Relaxed structures: KInS2

One point defect at a time was put into KInS2: K vacancy; K interstitial; H interstitial. The perfect cell has 32 atoms. Its lattice was held, and the atoms relaxed.

KInS2 (I4/mcm), relaxed in r2SCAN+rVV10:
{"group": "I4/mcm", "cell": {"a": 7.713, "c": 6.681}, "sites": [["In", "4b", 0, 0.5, 0.25], ["K", "4a", 0, 0, 0.25], ["S", "8h", 0.1699, 0.3301, 0.5]]}

A neutral K vacancy in KInS2 (I4/mcm), 32-atom cell, relaxed in r2SCAN:
{"group": "I422", "cell": {"a": 11.049, "c": 13.437}, "sites": [["In", "8g", 0.2462, 0.2462, 0.5], ["In", "8j", 0.2465, 0.2535, 0.25], ["K", "2a", 0, 0, 0], ["K", "4c", 0, 0.5, 0], ["K", "4d", 0, 0.5, 0.25], ["K", "4e", 0, 0, 0.2832], ["S", "16k", 0.0809, 0.2571, 0.3753], ["S", "16k", 0.0861, 0.249, 0.8743]]}

A neutral K vacancy in KInS2 (I4/mcm), 32-atom cell, relaxed in PBEsol:
{"group": "I422", "cell": {"a": 10.897, "c": 13.342}, "sites": [["In", "8g", 0.2462, 0.2462, 0.5], ["In", "8j", 0.2462, 0.2538, 0.25], ["K", "2a", 0, 0, 0], ["K", "4c", 0, 0.5, 0], ["K", "4d", 0, 0.5, 0.25], ["K", "4e", 0, 0, 0.2826], ["S", "16k", 0.0781, 0.2569, 0.3755], ["S", "16k", 0.0836, 0.2487, 0.8742]]}

A neutral K vacancy in KInS2 (I4/mcm), 32-atom cell, relaxed in r2SCAN+rVV10:
{"group": "I422", "cell": {"a": 10.908, "c": 13.361}, "sites": [["In", "8g", 0.2457, 0.2457, 0.5], ["In", "8j", 0.2464, 0.2536, 0.25], ["K", "2a", 0, 0, 0], ["K", "4c", 0, 0.5, 0], ["K", "4d", 0, 0.5, 0.25], ["K", "4e", 0, 0, 0.278], ["S", "16k", 0.0781, 0.2561, 0.3753], ["S", "16k", 0.0837, 0.2487, 0.8744]]}

A neutral K interstitial in KInS2 (I4/mcm), 32-atom cell, relaxed in r2SCAN:
33
Lattice="0 7.8125 6.7183 7.8125 0 -6.7183 -7.8125 0 -6.7183" pbc="T T T"
K -0.001 -0.001 -11.757
S 0.935 2.527 -9.883
In 3.797 0.171 -8.53
K 0 0 -8.323
In -0.171 4.016 -8.266
S -5.286 0.935 -6.913
S 2.465 1.447 -6.821
S 1.349 5.234 -6.729
S -1.398 2.697 -6.552
In 3.858 0.242 -5.139
K 0.001 0.001 -5.039
K -4.86 2.952 -5.039
K 3.906 3.906 -5.039
K -2.951 4.862 -5.039
In 0.242 3.858 -4.939
S -2.697 1.396 -3.529
S 5.234 1.349 -3.349
S 1.447 2.465 -3.257
S 6.367 5.348 -3.259
S 2.578 6.464 -3.349
S -0.935 5.285 -3.163
K 0 0 -1.754
In -3.797 7.642 -1.812
K -3.905 3.907 -1.675
K 3.907 3.907 -1.684
In 0.171 3.797 -1.547
S 5.285 6.877 -0.196
S -2.465 6.367 -0.1
S -1.349 2.578 -0.01
S 1.396 5.115 0.17
In -3.86 7.57 1.58
In -0.242 3.952 1.78
S 2.697 6.415 3.193

A neutral K interstitial in KInS2 (I4/mcm), 32-atom cell, relaxed in PBEsol:
33
Lattice="0 7.7051 6.6712 7.7051 0 -6.6712 -7.7051 0 -6.6712" pbc="T T T"
K 0 0 -11.675
S 0.93 2.497 -9.786
In 3.715 0.191 -8.498
K -0.001 0 -8.263
In -0.19 3.988 -8.181
S -5.209 0.93 -6.892
S 2.395 1.466 -6.768
S 1.343 5.197 -6.644
S -1.393 2.636 -6.471
In 3.794 0.25 -5.123
K 0 0 -5.003
K -4.803 2.902 -5.003
K 3.853 3.853 -5.003
K -2.899 4.806 -5.003
In 0.25 3.794 -4.884
S -2.636 1.392 -3.537
S 5.197 1.343 -3.362
S 2.508 6.362 -3.364
S 1.466 2.395 -3.239
S 6.24 5.309 -3.24
S -0.929 5.207 -3.112
In -3.717 7.515 -1.826
K -3.852 3.853 -1.669
K 3.853 3.853 -1.667
In 0.191 3.715 -1.509
S 5.207 6.776 -0.223
S -2.396 6.24 -0.096
S -1.343 2.508 0.028
S 1.392 5.069 0.201
In -3.796 7.456 1.548
In -0.249 3.909 1.787
S 2.636 6.312 3.136
K 0 7.704 4.927

A neutral K interstitial in KInS2 (I4/mcm), 32-atom cell, relaxed in r2SCAN+rVV10:
33
Lattice="0 7.7133 6.6806 7.7133 0 -6.6806 -7.7133 0 -6.6806" pbc="T T T"
S -2.517 1.344 -9.999
S 0.947 2.482 -9.814
In 3.741 0.176 -8.485
K -0.004 0.002 -8.26
In -0.174 3.968 -8.219
S -5.231 0.947 -6.888
S 2.414 1.455 -6.789
S 1.344 5.197 -6.703
S -1.4 2.634 -6.528
In 3.809 0.241 -5.11
K 0.002 0.002 -5.01
K -4.79 2.924 -5.01
K 3.855 3.855 -5.01
K -2.912 4.801 -5.01
K -0.002 7.711 -5.01
In 0.241 3.809 -4.911
S -2.635 1.395 -3.502
S 2.516 6.37 -3.326
S 1.455 2.414 -3.232
S 6.264 5.294 -3.242
S -0.946 5.23 -3.123
In -3.746 7.54 -1.802
K -3.854 3.858 -1.677
K 3.858 3.859 -1.663
In 0.176 3.741 -1.535
S 5.23 6.767 -0.217
S -2.419 6.264 -0.098
S -1.343 2.516 -0.014
S 1.395 5.078 0.162
In -3.814 7.475 1.571
In -0.238 3.899 1.769
S 2.634 6.314 3.187
K 0.002 7.71 4.92

A neutral H interstitial in KInS2 (I4/mcm), 32-atom cell, relaxed in r2SCAN:
33
Lattice="0 7.8125 6.7183 7.8125 0 -6.7183 -7.8125 0 -6.7183" pbc="T T T"
K -0.063 0.084 -11.706
In -3.968 0.013 -8.354
K -0.031 0.041 -8.365
In 0.052 4.033 -8.396
In 3.852 0.058 -8.344
S -5.217 1.385 -6.667
S 2.535 1.374 -6.667
H -2.698 1.986 -6.667
S -1.413 2.562 -6.667
S 1.331 5.376 -6.667
In -3.968 0.013 -4.981
K -0.031 0.041 -4.97
In 3.852 0.058 -4.991
K 3.888 3.944 -4.993
K -3.969 4.012 -4.955
In 0.052 4.033 -4.939
S -6.507 2.642 -3.373
S -2.652 1.35 -3.315
S 5.16 1.35 -3.301
S -1.352 5.289 -3.272
S 2.535 6.545 -3.297
S 1.305 2.642 -3.243
K 3.844 4.012 -1.661
K -0.063 0.084 -1.628
K -3.924 3.944 -1.623
In -0.041 3.962 -1.613
S -1.359 2.646 0.051
S 1.27 5.283 0.051
S -2.634 6.547 0.051
S 5.166 6.554 0.051
In -0.041 3.962 1.715
S -1.352 5.289 3.373
S 2.535 6.545 3.399

A neutral H interstitial in KInS2 (I4/mcm), 32-atom cell, relaxed in PBEsol:
33
Lattice="0 7.7051 6.6712 7.7051 0 -6.6712 -7.7051 0 -6.6712" pbc="T T T"
K -0.052 0.077 -11.628
In 0.027 3.981 -8.38
In -3.876 0.005 -8.305
K -0.019 0.027 -8.309
In 3.799 0.056 -8.287
S -5.071 1.422 -6.621
S 2.472 1.37 -6.621
H -2.706 2.076 -6.621
S -1.348 2.508 -6.621
S 1.283 5.272 -6.621
In 3.799 0.056 -4.955
K 3.814 3.879 -4.965
In -3.876 0.005 -4.936
K -0.019 0.027 -4.932
K -3.926 3.978 -4.904
In 0.027 3.981 -4.861
S -6.401 2.571 -3.37
S -2.577 1.357 -3.282
S 5.128 1.357 -3.288
S 2.478 6.435 -3.288
S 1.304 2.571 -3.2
S -1.384 5.244 -3.217
K 3.78 3.978 -1.666
K -0.052 0.077 -1.613
K -3.891 3.879 -1.605
In -0.054 3.897 -1.593
S -1.37 2.568 0.051
S 1.268 5.224 0.051
S -2.563 6.419 0.051
S 5.113 6.437 0.051
In -0.054 3.897 1.694
S -1.384 5.244 3.318
S 2.478 6.435 3.389

A neutral H interstitial in KInS2 (I4/mcm), 32-atom cell, relaxed in r2SCAN+rVV10:
33
Lattice="0 7.7133 6.6806 7.7133 0 -6.6806 -7.7133 0 -6.6806" pbc="T T T"
K -0.061 0.083 -11.639
In -3.924 0.007 -8.308
K -0.034 0.048 -8.316
In 3.804 0.058 -8.297
In 0.058 3.988 -8.341
S -5.179 1.381 -6.63
S 2.484 1.377 -6.63
H -2.698 1.933 -6.63
S -1.415 2.529 -6.63
S 1.347 5.339 -6.63
In -3.924 0.007 -4.952
In 3.804 0.058 -4.963
K 3.84 3.895 -4.963
K -0.034 0.048 -4.944
K -3.908 3.953 -4.93
In 0.058 3.988 -4.919
S -2.602 1.351 -3.3
S 5.111 1.351 -3.279
S -6.406 2.588 -3.349
S -1.352 5.241 -3.258
S 2.483 6.439 -3.274
S 1.307 2.588 -3.23
K -0.061 0.083 -1.621
K -3.873 3.895 -1.616
In -0.039 3.912 -1.608
K 3.805 3.953 -1.649
S -1.358 2.596 0.051
S 1.274 5.233 0.051
S -2.579 6.448 0.051
S 5.123 6.455 0.051
In -0.039 3.912 1.709
S -1.352 5.241 3.359
S 2.483 6.439 3.375
